Relaxed structures from a DFT study of Cl substituting for Al at the coincidence interface of Al3Sc(111) with N-terminated WC-type TaN(0001)

They can include metastable forms and reference structures, such as a clean host or a free molecule. Learned potentials proposed many of the starting structures, and made any amorphous part.

A slab (Al53ClN48Sc18Ta36), relaxed in r2SCAN with the first 36 atoms held:
156
Lattice="8.6688 5.0049 0 -8.6688 5.0049 0 0 0 34.59" pbc="T T F"
Ta 0 1.662 13.432
Ta -7.229 4.173 13.432
Ta -4.33 4.173 13.432
Ta -1.45 4.173 13.432
Ta 1.45 4.173 13.432
Ta 4.33 4.173 13.432
Ta 7.229 4.173 13.432
Ta -5.779 6.672 13.426
Ta -2.89 6.667 13.432
Ta 0 6.672 13.426
Ta 2.89 6.667 13.432
Ta 5.779 6.672 13.426
N -5.779 3.336 14.796
N 0 3.336 14.796
N 5.779 3.336 14.796
N -1.489 0.859 14.867
N 1.489 0.859 14.867
N -2.89 3.285 14.867
N 2.89 3.285 14.867
N -4.378 5.864 14.867
N -1.401 5.864 14.867
N 1.401 5.864 14.867
N 4.379 5.864 14.867
N 0 8.29 14.867
Al -4.363 2.518 16.003
Al -1.417 2.518 16.003
Al 1.417 2.518 16.003
Al 4.362 2.518 16.003
Al -5.779 4.972 16.003
Al 0 4.972 16.003
Al 5.779 4.972 16.003
Al -1.473 7.523 16.003
Al 1.473 7.523 16.003
Sc 0 -0.001 16.244
Sc -2.89 5.004 16.244
Sc 2.89 5.004 16.244
Cl 0 1.662 3.268
Ta 0 1.667 5.554
N 0 3.38 6.352
N -7.186 5.817 6.355
N 7.186 5.817 6.354
N -2.819 3.295 6.51
N 2.82 3.296 6.51
N -5.804 3.362 6.549
N 5.805 3.362 6.549
N -4.369 5.846 6.549
N -1.433 5.803 6.548
N 1.434 5.803 6.548
N 4.37 5.846 6.548
N 0 8.419 6.51
Ta -4.269 4.132 7.561
Ta 4.27 4.131 7.561
Ta -7.206 4.227 7.595
Ta -1.387 4.156 7.595
Ta 1.387 4.156 7.594
Ta 7.207 4.227 7.595
Ta -5.818 6.629 7.597
Ta 5.818 6.629 7.597
Ta -2.888 6.672 7.576
Ta 0 6.748 7.562
Ta 2.89 6.671 7.576
N -2.886 3.333 9.129
N 2.888 3.333 9.129
N 0 3.433 9.148
N -7.139 5.788 9.15
N 4.32 5.835 9.15
N 7.14 5.789 9.15
N -1.449 5.852 9.15
N 1.45 5.851 9.149
N -2.899 8.33 9.149
N 0.001 8.344 9.129
N 2.9 8.33 9.149
N -4.32 5.834 9.15
Ta 0 1.668 10.418
Ta -7.215 4.172 10.54
Ta -4.329 4.167 10.544
Ta -1.438 4.177 10.54
Ta 1.439 4.177 10.54
Ta 4.33 4.167 10.544
Ta 7.215 4.172 10.54
Ta -5.776 6.664 10.541
Ta -2.89 6.673 10.546
Ta 0 6.678 10.544
Ta 2.89 6.673 10.546
Ta 5.776 6.663 10.541
N -1.435 0.836 11.984
N 1.436 0.836 11.984
N -5.777 3.337 11.997
N -2.887 3.337 12.003
N 0 3.327 11.979
N 2.888 3.337 12.003
N 5.777 3.337 11.997
N -4.331 5.834 12.002
N -1.445 5.838 12.002
N 1.446 5.838 12.002
N 4.332 5.834 12.002
N 0 8.345 12.004
Sc 0 3.335 18.421
Sc -2.89 8.34 18.416
Sc 2.89 8.34 18.416
Al -1.47 0.849 18.53
Al 1.471 0.85 18.527
Al -2.891 3.306 18.527
Al 2.888 3.302 18.525
Al -4.357 5.852 18.535
Al -1.421 5.854 18.529
Al 1.42 5.853 18.53
Al 4.36 5.856 18.526
Al -0.002 8.306 18.523
Sc -2.891 1.671 20.867
Al -0.004 1.681 20.869
Sc 2.883 1.672 20.871
Al -7.224 4.17 20.857
Al -4.343 4.167 20.866
Al -1.442 4.169 20.868
Al 1.433 4.169 20.868
Al 4.335 4.172 20.857
Al 7.216 4.169 20.86
Al -2.89 6.684 20.867
Sc -0.002 6.673 20.868
Al 2.888 6.683 20.862
Al -4.329 2.504 23.239
Al -1.438 2.514 23.242
Al 4.337 2.516 23.221
Al -5.787 4.998 23.222
Sc -2.899 5.013 23.243
Al -0.004 4.997 23.245
Sc 2.888 5.013 23.235
Al 5.777 5.006 23.228
Sc 8.663 5.006 23.235
Al -1.442 7.505 23.24
Al 1.444 7.511 23.225
Al 1.436 2.509 23.251
Sc 5.779 3.353 25.548
Sc 2.878 8.338 25.546
Al -1.435 0.843 25.631
Sc -0.013 3.347 25.648
Al -2.907 3.377 25.64
Al 2.903 3.371 25.617
Al -7.242 5.816 25.616
Al -4.34 5.844 25.607
Al -1.486 5.837 25.647
Al 1.443 5.831 25.631
Al 4.304 5.827 25.655
Al -0.002 8.382 25.655
Sc -2.845 1.708 27.945
Sc -0.006 6.625 27.946
Sc -5.763 6.67 27.909
Al 0.061 1.494 27.981
Al -4.372 4.194 28.032
Al 1.631 4.214 27.983
Al -2.924 6.703 28.037
Al 4.367 4.193 28.087
Al 2.926 6.674 28.111
Al 1.445 9.144 28.09
Al -1.422 9.152 28.111

A slab (Al54N48Sc18Ta36), relaxed in r2SCAN with the first 36 atoms held:
156
Lattice="8.6688 5.0049 0 -8.6688 5.0049 0 0 0 34.59" pbc="T T F"
Ta 0 1.662 13.432
Ta -7.229 4.173 13.432
Ta -4.33 4.173 13.432
Ta -1.45 4.173 13.432
Ta 1.45 4.173 13.432
Ta 4.33 4.173 13.432
Ta 7.229 4.173 13.432
Ta -5.779 6.672 13.426
Ta -2.89 6.667 13.432
Ta 0 6.672 13.426
Ta 2.89 6.667 13.432
Ta 5.779 6.672 13.426
N -5.779 3.336 14.796
N 0 3.336 14.796
N 5.779 3.336 14.796
N -1.489 0.859 14.867
N 1.489 0.859 14.867
N -2.89 3.285 14.867
N 2.89 3.285 14.867
N -4.378 5.864 14.867
N -1.401 5.864 14.867
N 1.401 5.864 14.867
N 4.379 5.864 14.867
N 0 8.29 14.867
Al -4.363 2.518 16.003
Al -1.417 2.518 16.003
Al 1.417 2.518 16.003
Al 4.362 2.518 16.003
Al -5.779 4.972 16.003
Al 0 4.972 16.003
Al 5.779 4.972 16.003
Al -1.473 7.523 16.003
Al 1.473 7.523 16.003
Sc 0 -0.001 16.244
Sc -2.89 5.004 16.244
Sc 2.89 5.004 16.244
Ta 0 1.665 5.608
N 0 3.377 6.313
N -7.187 5.815 6.314
N 7.187 5.815 6.313
N -2.79 3.275 6.501
N 2.79 3.275 6.501
N -5.797 3.374 6.546
N 5.797 3.374 6.545
N -4.378 5.831 6.546
N -1.417 5.8 6.545
N 1.418 5.801 6.545
N 4.379 5.831 6.545
N 0 8.454 6.501
Ta -4.249 4.119 7.562
Ta 4.249 4.118 7.561
Ta -7.199 4.208 7.603
Ta -1.398 4.169 7.603
Ta 1.398 4.169 7.603
Ta 7.2 4.208 7.603
Ta -5.802 6.629 7.603
Ta 5.802 6.629 7.604
Ta -2.889 6.67 7.581
Ta 2.89 6.67 7.581
Ta 0 6.77 7.561
N -2.89 3.335 9.132
N 2.892 3.335 9.132
N 0 3.43 9.138
N -7.14 5.788 9.139
N 7.141 5.788 9.139
N 0.001 8.338 9.132
N -4.317 5.836 9.151
N 4.318 5.837 9.15
N -1.453 5.851 9.15
N 1.454 5.85 9.15
N -2.897 8.325 9.15
N 2.899 8.325 9.15
Ta 0 1.667 10.416
Ta -7.215 4.171 10.54
Ta -4.33 4.167 10.544
Ta -1.438 4.176 10.539
Ta 1.439 4.176 10.539
Ta 4.33 4.167 10.544
Ta 7.216 4.171 10.54
Ta -5.776 6.663 10.54
Ta -2.889 6.672 10.549
Ta 0 6.676 10.544
Ta 2.89 6.672 10.549
Ta 5.777 6.663 10.54
N -1.434 0.836 11.983
N 1.435 0.836 11.983
N -5.777 3.337 11.998
N -2.887 3.337 12.002
N 0 3.326 11.978
N 2.888 3.337 12.002
N 5.778 3.337 11.998
N -4.332 5.834 12.003
N -1.445 5.837 12.002
N 1.446 5.837 12.003
N 4.333 5.834 12.002
N 0 8.345 12.003
Sc 0.001 3.335 18.418
Sc -2.889 8.34 18.418
Sc 2.89 8.34 18.418
Al -1.468 0.848 18.532
Al 1.47 0.849 18.53
Al -2.89 3.302 18.526
Al 2.889 3.302 18.526
Al -4.358 5.853 18.532
Al -1.419 5.854 18.53
Al 1.421 5.853 18.532
Al 4.36 5.854 18.53
Al 0 8.307 18.526
Sc -2.89 1.67 20.87
Al 0 1.678 20.867
Sc 2.889 1.67 20.87
Al -7.219 4.168 20.865
Al -4.342 4.167 20.866
Al -1.44 4.168 20.865
Al 1.437 4.167 20.866
Al 4.339 4.168 20.865
Al 7.217 4.167 20.866
Al -2.89 6.684 20.867
Sc -0.001 6.675 20.87
Al 2.889 6.683 20.867
Sc -0.003 0.004 23.24
Al -4.34 2.507 23.235
Al -1.442 2.508 23.235
Al 1.439 2.507 23.235
Al 4.337 2.508 23.235
Al -5.781 5.004 23.238
Sc -2.892 5.009 23.24
Al -0.002 5.004 23.238
Sc 2.887 5.009 23.24
Al 5.777 5.004 23.238
Al -1.45 7.512 23.235
Al 1.448 7.513 23.235
Al -1.423 0.825 25.642
Al 1.415 0.825 25.642
Sc -5.784 3.343 25.573
Sc -0.004 3.343 25.573
Sc 5.775 3.343 25.573
Al -2.893 3.374 25.637
Al 2.886 3.374 25.637
Al -4.313 5.83 25.642
Al -1.475 5.83 25.642
Al 1.466 5.83 25.642
Al 4.304 5.83 25.642
Al -0.004 8.379 25.637
Sc -2.895 1.68 27.925
Sc 2.884 1.68 27.924
Sc -0.006 6.685 27.925
Al -0.005 1.651 28.091
Al -7.255 4.197 28.086
Al -4.315 4.196 28.092
Al -1.476 4.197 28.086
Al 1.464 4.196 28.092
Al 4.303 4.197 28.086
Al 7.243 4.196 28.092
Al -2.894 6.656 28.091
Al 2.885 6.656 28.091
